Relaxed point defects in InBiO4 (P2/c)

Each is one defect in a periodic cell, named by the atoms that it adds and removes. Nearby atoms may have rearranged, and its site needn't be the most stable one. Unless it was free, the lattice is the bulk crystal's, which may come from another functional.

One O vacancy (Bi12In12O47, charge +2), loosely relaxed in r2SCAN:
71
Lattice="5.0706 -5.8766 -5.4231 5.0706 5.8766 -5.4231 4.698 0 10.7573" pbc="T T T"
O 8.922 0.553 -7.829
Bi 10.11 -1.018 -6.85
In 7.587 1.896 -6.781
O 11.176 0.645 -5.924
O 6.427 3.525 -5.874
O 6.246 0.545 -5.762
O 6.363 -2.376 -5.715
O 8.911 -0.462 -5.187
O 8.723 2.394 -5.044
Bi 4.863 -5.004 -4.215
In 7.624 -1.684 -4.131
Bi 5.018 1.031 -4.06
Bi 10.022 1.077 -4.146
In 7.53 3.963 -4.097
O 11.083 -0.559 -3.18
O 6.313 2.38 -3.156
O 6.216 5.447 -3.158
O 6.128 -0.603 -3.108
O 8.775 0.537 -2.466
O 3.828 -2.44 -2.353
O 8.55 -2.344 -2.339
O 3.858 0.572 -2.311
O 3.668 3.563 -2.251
O 8.599 3.55 -2.301
Bi 4.977 -1.032 -1.353
Bi 9.92 -1.017 -1.429
In 7.46 1.89 -1.399
In 2.518 1.925 -1.296
In 7.638 -3.959 -1.225
O 6.33 -2.361 -0.51
O 11.2 -2.354 -0.532
O 11.031 0.581 -0.456
O 6.239 3.51 -0.461
O 1.108 0.535 -0.396
O 6.08 0.578 -0.392
O 13.633 -0.682 0.23
O 8.731 -0.53 0.281
O 3.785 -0.548 0.351
O 8.572 2.358 0.362
O 8.656 -3.458 0.495
O 3.446 2.313 0.575
In 12.272 -1.976 1.287
In 7.403 -1.84 1.321
Bi 4.902 1.048 1.339
Bi 9.863 1.039 1.294
In 7.388 3.959 1.291
O 6.215 -3.481 2.196
O 11.196 2.337 2.199
O 6.178 2.378 2.24
O 11.153 -3.536 2.286
O 10.976 -0.583 2.27
O 6.012 -0.545 2.309
O 8.68 -5.351 3.032
O 8.687 0.551 3.013
O 8.514 3.456 3.028
O 8.493 -2.337 3.104
O 3.717 0.581 3.064
In 7.293 -3.965 3.948
Bi 9.791 4.757 3.934
Bi 4.851 -1.036 4.041
Bi 9.809 -1.041 4.012
In 7.316 1.88 3.991
O 6.142 -2.367 4.945
O 5.952 0.572 5.008
O 8.457 -3.514 5.715
O 8.603 -0.554 5.713
O 3.642 -0.52 5.743
O 8.424 2.342 5.771
In 7.287 -1.917 6.705
Bi 4.824 1.014 6.767
O 5.932 -0.597 7.694

One O vacancy (Bi12In12O47, charge +1, atomic moments summing to 0.9 μB), relaxed in r2SCAN:
71
Lattice="5.0706 -5.8766 -5.4231 5.0706 5.8766 -5.4231 4.698 0 10.7573" pbc="T T T"
O 8.908 0.508 -7.802
Bi 10.111 -1.021 -6.87
In 7.594 1.864 -6.793
O 11.17 0.645 -5.911
O 6.442 3.507 -5.898
O 6.247 0.52 -5.758
O 6.338 -2.396 -5.715
O 8.93 -0.504 -5.159
O 8.717 2.372 -5.042
Bi 5.001 -4.815 -4.149
In 7.614 -1.711 -4.136
Bi 5.018 1.023 -4.065
Bi 10.014 1.059 -4.14
In 7.515 3.945 -4.104
O 11.083 -0.562 -3.163
O 6.32 2.346 -3.155
O 6.114 -0.634 -3.119
O 6.233 5.352 -3.125
O 8.77 0.533 -2.451
O 3.829 -2.455 -2.368
O 8.554 -2.355 -2.339
O 3.854 0.553 -2.326
O 8.609 3.532 -2.308
O 3.665 3.531 -2.237
Bi 4.964 -1.045 -1.36
Bi 9.913 -1.024 -1.418
In 7.462 1.902 -1.387
In 2.508 1.916 -1.327
In 7.623 -3.974 -1.231
O 6.33 -2.362 -0.524
O 11.234 -2.318 -0.517
O 11.008 0.584 -0.459
O 1.156 0.524 -0.443
O 6.072 0.579 -0.411
O 6.229 3.504 -0.44
O 13.715 -0.576 0.301
O 8.715 -0.532 0.288
O 3.808 -0.577 0.362
O 8.558 2.351 0.386
O 8.661 -3.452 0.473
O 3.417 2.281 0.577
In 7.389 -1.856 1.312
In 12.34 -1.906 1.29
Bi 4.907 1.05 1.326
Bi 9.858 1.031 1.302
In 7.396 3.97 1.304
O 6.216 -3.496 2.192
O 11.179 -3.521 2.235
O 11.188 2.321 2.198
O 6.179 2.379 2.246
O 10.958 -0.593 2.272
O 6.009 -0.547 2.294
O 8.676 -5.328 3.02
O 3.715 0.587 3.049
O 8.686 0.566 3.03
O 8.49 -2.333 3.08
O 8.512 3.5 3.059
In 7.287 -3.965 3.956
Bi 9.789 -1.051 4.015
Bi 4.834 -1.023 4.027
In 7.324 1.906 4.005
Bi 9.797 4.807 3.987
O 6.112 -2.346 4.922
O 5.936 0.596 4.984
O 8.38 -3.481 5.685
O 3.627 -0.504 5.729
O 8.581 -0.539 5.71
O 8.452 2.369 5.771
In 7.262 -1.928 6.694
Bi 4.829 1.02 6.764
O 5.902 -0.614 7.672

One Bi vacancy (Bi11In12O48, charge -5), loosely relaxed in r2SCAN:
71
Lattice="5.0706 -5.8766 -5.4231 5.0706 5.8766 -5.4231 4.698 0 10.7573" pbc="T T T"
O 8.654 0.291 -7.712
Bi 10.06 -0.98 -6.911
In 7.575 1.796 -6.784
O 6.605 -2.264 -5.984
O 6.101 0.537 -5.815
O 11.151 0.597 -5.81
O 6.29 3.375 -5.829
O 8.982 -0.658 -4.991
O 8.612 2.269 -4.971
In 7.446 4.16 -4.205
In 7.523 -1.926 -4.095
Bi 9.993 1.031 -4.091
Bi 5.041 1.182 -4.076
O 6.294 -0.357 -3.209
O 6.347 2.488 -3.175
O 11.14 -0.583 -3.096
O 6.125 -2.964 -2.878
O 6.387 5.421 -2.905
O 8.66 3.54 -2.403
O 8.604 -2.275 -2.251
O 3.98 0.536 -2.34
O 8.853 0.618 -2.328
O 3.795 3.374 -2.328
O 3.477 -2.265 -2.17
Bi 5.167 -1.23 -1.606
In 7.347 -4.023 -1.543
Bi 9.945 -1.015 -1.371
In 2.506 1.797 -1.372
In 7.46 1.988 -1.434
O 6.191 0.521 -0.516
O 11.193 -2.334 -0.418
O 1.427 0.293 -0.444
O 10.969 0.622 -0.373
O 6.236 3.518 -0.444
O 6.201 -2.45 -0.31
O 13.465 -0.453 0.085
O 8.533 -3.606 0.29
O 3.992 -0.694 0.271
O 8.7 -0.594 0.33
O 8.568 2.312 0.402
O 3.546 2.221 0.484
Bi 5.001 0.947 1.195
In 7.39 -2.003 1.302
In 7.39 3.949 1.301
In 12.407 -1.715 1.383
Bi 9.778 0.946 1.407
O 11.233 2.221 2.118
O 6.213 2.311 2.201
O 6.247 -3.607 2.315
O 10.789 -0.694 2.33
O 6.08 -0.594 2.271
O 8.584 -2.452 2.911
O 8.697 -5.28 2.989
O 3.809 0.62 2.974
O 8.546 3.517 3.046
O 8.586 0.519 3.117
Bi 4.836 -1.015 3.973
In 7.321 1.99 4.038
In 7.435 -4.023 4.148
Bi 9.79 4.896 4.09
Bi 9.613 -1.229 4.208
O 6.179 -2.272 4.852
O 5.925 0.621 4.93
O 8.655 -2.962 5.482
O 3.641 -0.582 5.698
O 8.485 -0.354 5.81
O 8.438 2.492 5.774
In 7.258 -1.924 6.7
Bi 4.786 1.031 6.695
O 5.797 -0.659 7.593
O 6.174 2.267 7.569

One In vacancy (Bi12In11O48, charge -3), loosely relaxed in r2SCAN:
71
Lattice="5.0706 -5.8766 -5.4231 5.0706 5.8766 -5.4231 4.698 0 10.7573" pbc="T T T"
O 8.902 0.567 -7.797
Bi 10.05 -1.001 -6.778
In 7.58 1.896 -6.773
O 6.124 0.638 -5.862
O 11.217 0.618 -5.873
O 6.411 3.545 -5.878
O 6.321 -2.384 -5.828
O 8.881 -0.524 -5.125
O 8.68 2.353 -5.003
Bi 5.049 -4.812 -4.074
Bi 9.97 0.976 -4.138
In 7.512 3.965 -4.09
Bi 5.055 0.976 -4.043
O 6.269 -3.504 -3.194
O 6.342 2.356 -3.176
O 11.142 -0.579 -3.132
O 6.146 -0.52 -3.053
O 6.13 5.275 -3.118
O 8.7 -2.381 -2.352
O 3.642 -2.333 -2.275
O 3.805 0.617 -2.309
O 8.9 0.638 -2.317
O 3.7 3.55 -2.288
O 8.614 3.545 -2.304
In 7.435 -3.858 -1.497
Bi 9.905 -1.084 -1.435
Bi 4.974 -1.001 -1.404
In 7.444 1.896 -1.408
In 2.518 2.019 -1.259
O 6.252 -2.328 -0.469
O 11.279 -2.346 -0.492
O 6.315 3.544 -0.484
O 11.045 0.525 -0.441
O 1.158 0.571 -0.388
O 6.124 0.566 -0.382
O 8.752 -0.606 0.337
O 13.714 -0.57 0.291
O 8.558 -3.536 0.361
O 3.825 -0.602 0.36
O 8.574 2.319 0.385
O 3.692 2.374 0.432
In 7.36 -1.921 1.296
In 12.362 -1.921 1.28
Bi 9.861 0.981 1.288
Bi 4.905 1.064 1.317
In 7.394 3.934 1.312
O 6.187 -3.557 2.192
O 11.164 -3.535 2.217
O 10.974 -0.603 2.241
O 6.282 2.305 2.248
O 11.148 2.32 2.192
O 6.011 -0.569 2.286
O 8.691 -5.291 3.024
O 8.678 0.526 3.018
O 8.443 -2.345 3.069
O 3.726 0.571 3.055
O 8.534 3.531 3.088
In 7.276 -3.975 3.973
Bi 9.818 -1.083 4.011
Bi 4.833 -1.009 4.012
In 7.375 1.901 4.027
Bi 9.819 4.868 3.987
O 6.118 -2.346 4.912
O 5.961 0.585 4.977
O 8.582 -0.579 5.709
O 8.369 -3.572 5.753
O 3.698 -0.593 5.777
O 8.465 2.32 5.808
In 7.259 -1.942 6.688
Bi 4.791 1.049 6.712
O 5.885 -0.593 7.646

One In vacancy (Bi12In11O48, charge -2, atomic moments summing to 0.8 μB), loosely relaxed in r2SCAN:
71
Lattice="5.0706 -5.8766 -5.4231 5.0706 5.8766 -5.4231 4.698 0 10.7573" pbc="T T T"
O 8.917 0.586 -7.815
Bi 10.06 -0.986 -6.783
In 7.576 1.893 -6.772
O 11.226 0.633 -5.894
O 6.416 3.548 -5.882
O 6.308 -2.389 -5.836
O 6.135 0.628 -5.841
O 8.886 -0.509 -5.145
O 8.689 2.368 -5.014
Bi 9.973 0.982 -4.152
Bi 5.022 -4.848 -4.107
In 7.512 3.956 -4.09
Bi 5.05 0.983 -4.029
O 6.304 -3.514 -3.223
O 6.335 2.368 -3.166
O 11.143 -0.574 -3.139
O 6.139 5.293 -3.127
O 6.14 -0.505 -3.033
O 3.682 -2.357 -2.288
O 8.716 -2.39 -2.347
O 3.797 0.635 -2.284
O 8.888 0.625 -2.338
O 8.609 3.547 -2.299
O 3.681 3.562 -2.263
In 7.475 -3.861 -1.473
Bi 9.919 -1.073 -1.437
Bi 4.963 -0.985 -1.398
In 7.448 1.893 -1.409
In 2.474 2.02 -1.285
O 6.277 -2.312 -0.496
O 11.272 -2.347 -0.493
O 6.273 3.519 -0.47
O 11.051 0.533 -0.44
O 1.152 0.563 -0.388
O 6.106 0.587 -0.364
O 8.751 -0.594 0.324
O 13.702 -0.591 0.274
O 8.574 -3.531 0.369
O 3.817 -0.583 0.371
O 8.569 2.323 0.383
O 3.651 2.364 0.469
In 7.377 -1.926 1.291
In 12.347 -1.925 1.285
Bi 9.862 0.992 1.289
In 7.385 3.932 1.306
Bi 4.935 1.025 1.354
O 6.188 -3.552 2.185
O 11.148 -3.53 2.204
O 11.153 2.326 2.196
O 6.023 -0.593 2.304
O 10.974 -0.592 2.25
O 6.259 2.314 2.259
O 8.692 -5.302 3.022
O 8.672 0.532 3.015
O 8.45 -2.346 3.068
O 3.731 0.563 3.055
O 8.527 3.516 3.075
In 7.283 -3.972 3.964
Bi 9.807 -1.074 4.013
Bi 4.839 -1.031 4.031
In 7.371 1.903 4.036
Bi 9.814 4.847 3.969
O 6.124 -2.361 4.925
O 5.959 0.575 4.977
O 8.39 -3.564 5.743
O 8.581 -0.573 5.716
O 3.686 -0.592 5.77
O 8.463 2.325 5.815
In 7.268 -1.943 6.694
Bi 4.79 1.042 6.711
O 5.896 -0.591 7.652

One interstitial O atom (Bi12In12O49, charge -2), loosely relaxed in r2SCAN:
73
Lattice="5.0706 -5.8766 -5.4231 5.0706 5.8766 -5.4231 4.698 0 10.7573" pbc="T T T"
O 8.902 0.508 -7.785
Bi 10.068 -1.044 -6.791
In 7.52 1.857 -6.814
O 6.425 -2.371 -5.879
O 11.144 0.588 -5.874
O 6.398 3.51 -5.877
O 6.24 0.519 -5.765
O 8.911 -0.611 -5.051
O 8.661 2.309 -5.05
Bi 5.033 -4.879 -4.076
In 7.503 -1.929 -4.1
Bi 9.995 1.05 -4.113
In 7.538 3.966 -4.117
Bi 5.035 1.006 -4.046
O 6.327 -3.573 -3.18
O 6.068 -0.659 -3.157
O 11.205 -0.481 -3.188
O 6.378 2.305 -3.167
O 6.152 5.276 -3.114
O 3.758 0.485 -2.405
O 8.87 0.548 -2.39
O 8.619 3.532 -2.358
O 3.658 -2.424 -2.304
O 3.729 3.475 -2.26
O 8.35 -2.171 -2.187
Bi 10.027 -1.174 -1.507
In 7.471 -3.981 -1.411
Bi 4.924 -1.087 -1.368
In 2.56 1.861 -1.304
In 7.516 1.861 -1.339
O 5.97 0.56 -0.648
O 11.075 0.478 -0.458
O 6.303 3.521 -0.488
O 6.183 -2.431 -0.414
O 1.164 0.527 -0.364
O 11.205 -2.373 -0.297
O 9.083 2.561 0.057
O 8.753 -0.606 0.247
O 13.709 -0.611 0.306
O 8.55 -3.559 0.387
O 3.844 -0.56 0.383
O 3.663 2.337 0.455
O 7.256 1.669 1.133
Bi 9.772 0.996 1.237
In 7.395 -1.915 1.279
Bi 5.159 1.155 1.334
In 7.385 3.869 1.305
In 12.354 -1.919 1.364
O 6.199 -3.495 2.232
O 11.148 2.276 2.155
O 11.186 -3.588 2.257
O 6.084 -0.569 2.329
O 10.95 -0.581 2.27
O 5.729 2.799 2.704
O 8.549 -2.392 3.032
O 3.799 0.593 3.032
O 8.717 -5.299 3.051
O 8.727 0.6 3.098
O 8.475 3.525 3.09
In 7.291 -3.993 3.991
Bi 9.789 -1.055 3.994
Bi 4.832 -1.037 4.008
In 7.28 1.947 4.008
Bi 9.799 4.828 3.986
O 6.299 -2.249 4.832
O 5.971 0.568 5.003
O 8.457 -3.559 5.749
O 8.617 -0.604 5.715
O 3.658 -0.569 5.754
O 8.457 2.334 5.787
In 7.255 -1.958 6.692
Bi 4.802 1.029 6.721
O 5.868 -0.639 7.656

One interstitial Bi atom (Bi13In12O48, charge +5), loosely relaxed in r2SCAN:
73
Lattice="5.0706 -5.8766 -5.4231 5.0706 5.8766 -5.4231 4.698 0 10.7573" pbc="T T T"
O 8.658 -2.222 -7.753
O 9.074 0.684 -7.721
Bi 9.997 -1.031 -6.76
In 7.704 1.942 -6.68
O 6.243 -2.332 -5.902
O 6.159 0.664 -5.876
O 6.468 3.602 -5.877
O 11.165 0.494 -5.656
O 8.71 -0.406 -5.132
O 8.828 2.485 -4.967
In 7.341 -1.736 -4.185
Bi 5.084 -4.938 -4.118
Bi 5.014 1.08 -4.101
In 7.541 4.054 -4.103
Bi 9.88 0.994 -4.001
O 6.747 -3.798 -3.439
O 6.322 2.431 -3.282
O 10.897 -0.701 -3.129
O 6.087 -0.507 -3.081
O 6.161 5.292 -3.055
O 8.639 -2.53 -2.519
O 8.745 3.488 -2.379
O 3.843 -2.325 -2.253
O 8.668 0.486 -2.288
O 3.882 0.68 -2.321
In 7.391 2.067 -1.561
In 2.384 1.991 -1.509
In 7.211 -4.03 -1.366
Bi 9.767 -1.135 -1.398
Bi 4.938 -0.901 -1.292
O 6.391 -2.207 -0.558
O 11.118 -2.372 -0.498
O 11.045 0.453 -0.524
O 1.122 0.612 -0.473
O 6.356 3.606 -0.467
O 6.092 0.744 -0.428
O 3.675 2.736 0.086
O 8.622 -3.665 0.205
O 13.685 -0.533 0.152
O 3.746 -0.318 0.441
O 8.481 2.127 0.427
O 8.694 -0.76 0.488
In 12.312 -1.793 1.209
Bi 10.34 1.393 1.157
In 7.415 -2.435 1.328
Bi 7.26 0.579 1.26
In 7.369 4.221 1.281
Bi 4.089 1.488 1.58
O 11.025 -3.383 2.104
O 6.049 -0.872 2.117
O 11.046 -0.348 2.213
O 6.103 2.082 2.158
O 6.198 -3.72 2.399
O 11.173 2.657 2.451
O 8.706 -5.367 2.845
O 8.665 0.742 2.836
O 8.441 3.566 2.987
O 8.359 -2.242 3.208
O 3.68 0.453 3.272
Bi 9.805 -0.939 3.889
Bi 9.863 4.828 3.88
Bi 5.006 -1.181 4.018
In 7.509 -4.1 4.053
In 7.365 2.052 4.081
O 6.105 0.473 4.854
O 6.076 -2.612 5.151
O 8.619 -0.476 5.622
O 3.869 -0.702 5.732
O 8.428 2.44 5.808
O 8.331 -3.646 5.939
Bi 4.909 0.982 6.587
In 7.447 -1.815 6.737
O 6.066 -0.463 7.665

One interstitial Bi atom (Bi13In12O48, charge +3), loosely relaxed in r2SCAN:
73
Lattice="5.0706 -5.8766 -5.4231 5.0706 5.8766 -5.4231 4.698 0 10.7573" pbc="T T T"
O 8.661 -2.228 -7.771
O 9.03 0.669 -7.735
Bi 9.969 -1.025 -6.752
In 7.699 1.961 -6.677
O 6.239 -2.328 -5.892
O 6.141 0.683 -5.889
O 6.495 3.631 -5.856
O 11.119 0.53 -5.693
O 8.686 -0.396 -5.123
O 8.841 2.513 -4.988
In 7.344 -1.758 -4.174
Bi 5.076 -4.936 -4.115
Bi 5.018 1.063 -4.098
In 7.543 4.056 -4.077
Bi 9.868 1.011 -4.006
O 6.71 -3.787 -3.437
O 6.344 2.403 -3.303
O 10.891 -0.707 -3.176
O 6.093 -0.517 -3.075
O 6.139 5.287 -3.052
O 8.657 -2.556 -2.533
O 8.736 3.456 -2.385
O 3.869 -2.338 -2.272
O 8.678 0.506 -2.291
O 3.893 0.687 -2.309
In 7.375 2.06 -1.558
In 2.388 2.003 -1.504
In 7.236 -4.037 -1.383
Bi 9.792 -1.145 -1.408
Bi 4.937 -0.914 -1.285
O 6.401 -2.214 -0.569
O 11.063 0.437 -0.563
O 11.129 -2.405 -0.487
O 1.109 0.633 -0.483
O 6.359 3.631 -0.493
O 6.073 0.751 -0.408
O 3.666 2.761 0.072
O 8.604 -3.671 0.217
O 13.704 -0.552 0.165
O 3.743 -0.332 0.438
O 8.464 2.158 0.42
O 8.684 -0.758 0.473
Bi 10.368 1.413 1.141
In 12.31 -1.799 1.206
In 7.406 -2.413 1.32
Bi 7.288 0.59 1.267
In 7.37 4.168 1.289
Bi 4.143 1.489 1.558
O 11.022 -3.375 2.121
O 6.068 -0.843 2.132
O 11.027 -0.378 2.195
O 6.149 2.123 2.167
O 6.204 -3.715 2.383
O 11.177 2.689 2.481
O 8.715 -5.367 2.861
O 8.665 0.738 2.87
O 8.439 3.572 3.021
O 8.369 -2.266 3.197
O 3.677 0.441 3.261
Bi 9.807 -0.945 3.879
Bi 9.878 4.825 3.884
In 7.499 -4.1 4.044
Bi 4.984 -1.184 4.026
In 7.377 2.038 4.104
O 6.086 0.497 4.869
O 6.067 -2.627 5.159
O 8.623 -0.498 5.63
O 3.854 -0.701 5.76
O 8.439 2.431 5.83
O 8.313 -3.662 5.941
Bi 4.904 0.992 6.6
In 7.438 -1.83 6.742
O 6.07 -0.462 7.664

One interstitial Bi atom (Bi13In12O48, charge +4, atomic moments summing to 0.9 μB), loosely relaxed in r2SCAN:
73
Lattice="5.0706 -5.8766 -5.4231 5.0706 5.8766 -5.4231 4.698 0 10.7573" pbc="T T T"
O 9.033 0.666 -7.734
Bi 9.978 -1.025 -6.753
In 7.703 1.955 -6.675
O 6.242 -2.326 -5.899
O 6.145 0.68 -5.886
O 6.493 3.627 -5.869
O 11.127 0.524 -5.684
O 8.69 -0.4 -5.124
O 8.84 2.506 -4.978
In 7.34 -1.755 -4.175
Bi 5.074 -4.935 -4.112
Bi 5.018 1.069 -4.097
In 7.541 4.059 -4.085
Bi 9.87 1.003 -4.003
O 6.713 -3.786 -3.437
O 6.344 2.409 -3.299
O 10.891 -0.708 -3.162
O 6.095 -0.509 -3.072
O 6.146 5.292 -3.049
O 8.654 -2.55 -2.529
O 8.738 3.47 -2.38
O 3.864 -2.336 -2.266
O 8.675 0.497 -2.284
O 3.89 0.683 -2.311
O 3.594 3.644 -2.337
In 7.377 2.062 -1.555
In 2.384 1.995 -1.505
In 7.227 -4.035 -1.383
Bi 9.783 -1.142 -1.407
Bi 4.937 -0.909 -1.286
O 6.403 -2.206 -0.57
O 11.062 0.44 -0.554
O 11.123 -2.392 -0.49
O 1.103 0.631 -0.481
O 6.357 3.623 -0.482
O 6.074 0.752 -0.4
O 3.667 2.748 0.081
O 8.607 -3.676 0.211
O 13.698 -0.549 0.164
O 3.737 -0.322 0.434
O 8.477 2.14 0.423
O 8.692 -0.767 0.478
Bi 10.374 1.412 1.138
In 12.311 -1.798 1.212
In 7.405 -2.426 1.319
Bi 7.289 0.58 1.269
In 7.371 4.182 1.288
Bi 4.142 1.485 1.561
O 11.022 -3.381 2.113
O 6.055 -0.852 2.121
O 11.034 -0.365 2.199
O 6.142 2.108 2.162
O 6.197 -3.716 2.391
O 11.174 2.681 2.472
O 8.708 -5.368 2.852
O 8.667 0.741 2.863
O 8.439 3.571 3.012
O 8.363 -2.251 3.198
O 3.68 0.445 3.254
Bi 9.807 -0.939 3.881
Bi 9.87 4.829 3.885
In 7.507 -4.095 4.043
Bi 4.992 -1.182 4.02
In 7.373 2.043 4.099
O 6.092 0.485 4.861
O 6.073 -2.618 5.154
O 8.624 -0.489 5.628
O 3.859 -0.704 5.746
O 8.435 2.434 5.825
O 8.307 -3.661 5.944
Bi 4.904 0.986 6.594
In 7.444 -1.82 6.742
O 6.068 -0.461 7.666

One interstitial In atom (Bi12In13O48, charge +3), loosely relaxed in r2SCAN:
73
Lattice="5.0706 -5.8766 -5.4231 5.0706 5.8766 -5.4231 4.698 0 10.7573" pbc="T T T"
O 8.911 0.601 -7.746
Bi 10.007 -1.017 -6.821
In 7.535 1.923 -6.775
O 6.38 3.563 -5.885
O 6.413 -2.387 -5.843
O 6.259 0.539 -5.791
O 11.2 0.507 -5.76
O 8.925 -0.586 -5.033
O 8.656 2.393 -5.014
In 7.513 -1.88 -4.091
Bi 5.083 1.1 -4.084
Bi 9.943 1.101 -4.097
In 7.513 4.02 -4.091
Bi 5.04 -4.788 -4.018
O 6.372 2.392 -3.169
O 6.323 -3.476 -3.141
O 6.105 -0.583 -3.146
O 6.144 5.345 -3.092
O 11.13 -0.407 -3.05
O 3.827 0.51 -2.418
O 8.767 0.538 -2.391
O 8.613 -2.387 -2.339
O 3.718 3.485 -2.317
O 8.645 3.563 -2.297
O 3.72 -2.39 -2.219
Bi 9.906 -1.089 -1.457
In 7.413 -3.989 -1.404
Bi 5.019 -1.017 -1.361
In 2.542 1.889 -1.354
In 7.491 1.922 -1.407
O 11.247 -2.354 -0.529
O 10.992 0.538 -0.467
O 6.234 3.485 -0.542
O 6.238 -2.391 -0.444
O 6.115 0.601 -0.435
O 1.165 0.588 -0.314
O 8.71 -0.735 0.274
O 3.815 -0.534 0.335
O 13.621 -0.477 0.338
O 8.494 -3.607 0.396
O 3.632 2.4 0.383
O 8.572 2.184 0.492
In 7.024 4.095 1.237
In 7.344 -1.988 1.322
In 12.381 -1.988 1.251
Bi 9.863 0.668 1.286
Bi 4.916 1.09 1.259
In 9.861 3.614 1.287
O 11.155 2.187 2.082
O 11.228 -3.604 2.181
O 6.107 -0.474 2.237
O 6.159 2.426 2.244
O 6.121 -3.456 2.331
O 11.017 -0.733 2.301
O 8.736 0.54 3.042
O 3.722 0.589 2.979
O 8.527 3.642 2.965
O 8.739 -5.251 3.053
O 8.476 -2.351 3.105
Bi 4.891 -0.937 3.878
In 7.358 1.921 3.946
In 7.296 -3.956 4.048
Bi 9.819 -1.088 4.032
Bi 9.764 4.941 4.118
O 5.916 0.624 4.944
O 6.127 -2.237 5.033
O 8.6 -0.411 5.628
O 8.53 2.417 5.668
O 8.496 -3.454 5.752
O 3.694 -0.689 5.769
Bi 4.793 1.067 6.71
In 7.628 -1.788 6.757
O 5.89 -0.688 7.65

O in place of one Bi atom (Bi11In12O49, charge +1, atomic moments summing to 1.6 μB), loosely relaxed in r2SCAN:
72
Lattice="5.0706 -5.8766 -5.4231 5.0706 5.8766 -5.4231 4.698 0 10.7573" pbc="T T T"
O 8.734 0.421 -7.772
Bi 10.065 -1.042 -6.851
In 7.556 1.927 -6.77
O 6.452 -2.318 -5.922
O 11.126 0.611 -5.931
O 6.224 0.553 -5.794
O 6.397 3.497 -5.842
O 8.928 -0.576 -5.092
O 8.707 2.331 -5.006
In 7.525 -1.836 -4.157
Bi 5.04 1.042 -4.085
Bi 10.009 1.016 -4.115
In 7.535 3.929 -4.095
O 5.046 -4.133 -4.049
O 5.912 -3.396 -3.335
O 11.102 -0.602 -3.157
O 6.339 2.343 -3.154
O 6.162 -0.567 -3.113
O 6.236 5.349 -3.11
O 8.533 -2.383 -2.368
O 8.799 0.527 -2.395
O 3.862 0.56 -2.37
O 3.703 3.511 -2.335
O 8.647 3.5 -2.301
O 3.632 -2.314 -2.235
In 7.464 -3.957 -1.385
Bi 9.897 -1.07 -1.438
Bi 4.987 -1.02 -1.382
In 2.525 1.936 -1.408
In 7.449 1.882 -1.391
O 6.28 -2.368 -0.502
O 11.181 -2.385 -0.533
O 6.265 3.517 -0.474
O 1.382 0.425 -0.392
O 11.063 0.537 -0.445
O 6.079 0.561 -0.394
O 3.79 -0.585 0.337
O 8.756 -0.595 0.31
O 13.681 -0.55 0.295
O 8.556 -3.55 0.398
O 3.553 2.332 0.439
O 8.586 2.319 0.359
In 12.355 -1.889 1.217
In 7.39 -1.929 1.316
Bi 4.869 1.014 1.324
Bi 9.889 1.017 1.278
In 7.395 3.908 1.303
O 11.232 2.32 2.146
O 6.224 -3.551 2.23
O 11.172 -3.517 2.156
O 6.177 2.316 2.227
O 5.998 -0.596 2.298
O 10.987 -0.582 2.254
O 3.657 0.517 3.041
O 8.683 0.548 2.993
O 8.723 -5.255 3.095
O 8.495 -2.381 3.128
O 8.525 3.487 3.052
In 7.328 -3.994 4.025
Bi 9.796 -1.025 3.975
In 7.321 1.889 3.982
Bi 4.873 -1.079 4.052
Bi 9.732 4.828 4.085
O 6.246 -2.387 4.972
O 5.968 0.529 4.99
O 8.623 -0.579 5.714
O 8.442 2.333 5.74
O 3.676 -0.596 5.759
O 8.881 -3.407 5.98
Bi 4.786 1.018 6.739
In 7.239 -1.822 6.768
O 5.836 -0.582 7.73

O in place of one Bi atom (Bi11In12O49, charge +3, atomic moments summing to 1.7 μB), loosely relaxed in r2SCAN:
72
Lattice="5.0706 -5.8766 -5.4231 5.0706 5.8766 -5.4231 4.698 0 10.7573" pbc="T T T"
O 8.786 0.3 -7.82
Bi 10.057 -1.004 -6.875
In 7.568 1.629 -6.794
O 6.6 3.517 -6.065
O 11.146 0.63 -5.879
O 6.33 -2.398 -5.769
O 6.145 0.505 -5.728
O 8.724 2.348 -5.153
O 8.912 -0.557 -5.094
O 4.446 -5.105 -4.648
In 7.556 3.912 -4.187
In 7.53 -1.77 -4.117
Bi 9.965 1.033 -4.137
Bi 4.982 1.047 -4.015
O 6.358 2.362 -3.214
O 6.211 -0.498 -3.054
O 11.131 -0.507 -3.091
O 6.41 5.398 -3.055
O 5.34 -3.265 -2.982
O 4.295 -2.605 -2.553
O 8.808 0.576 -2.385
O 8.631 3.551 -2.357
O 8.522 -2.352 -2.322
O 3.811 0.468 -2.311
O 3.765 3.391 -2.289
Bi 9.897 -1.044 -1.392
In 7.477 1.975 -1.408
In 7.504 -3.937 -1.261
Bi 5.13 -0.886 -1.256
In 2.51 1.915 -1.296
O 11.265 -2.296 -0.458
O 6.261 3.579 -0.482
O 6.332 -2.312 -0.421
O 1.321 0.331 -0.353
O 11.006 0.556 -0.415
O 6.102 0.724 -0.328
O 13.626 -0.466 0.183
O 8.715 -0.536 0.325
O 8.63 -3.456 0.446
O 3.822 -0.525 0.37
O 8.576 2.395 0.394
O 3.444 2.321 0.565
Bi 9.84 1.043 1.304
In 7.361 3.997 1.299
In 7.42 -1.855 1.381
In 12.313 -1.91 1.393
Bi 4.876 1.108 1.407
O 6.169 -3.487 2.14
O 11.351 2.286 2.136
O 11.176 -3.548 2.264
O 10.921 -0.577 2.296
O 6.011 -0.512 2.317
O 6.158 2.443 2.29
O 8.772 -5.321 3.04
O 8.549 3.477 3.032
O 3.701 0.604 3.117
O 8.675 0.572 3.053
O 8.452 -2.407 3.176
In 7.192 -4.103 3.832
Bi 9.87 4.764 3.889
Bi 9.759 -1.067 4.02
Bi 4.848 -1.038 4.023
In 7.313 1.938 4.021
O 6.151 -2.44 4.86
O 6.013 0.536 5.007
O 8.512 -4.055 5.685
O 8.633 -0.689 5.812
O 3.7 -0.553 5.762
O 8.482 2.42 5.765
In 7.141 -1.903 6.599
Bi 4.83 1.055 6.713
O 5.96 -0.573 7.649
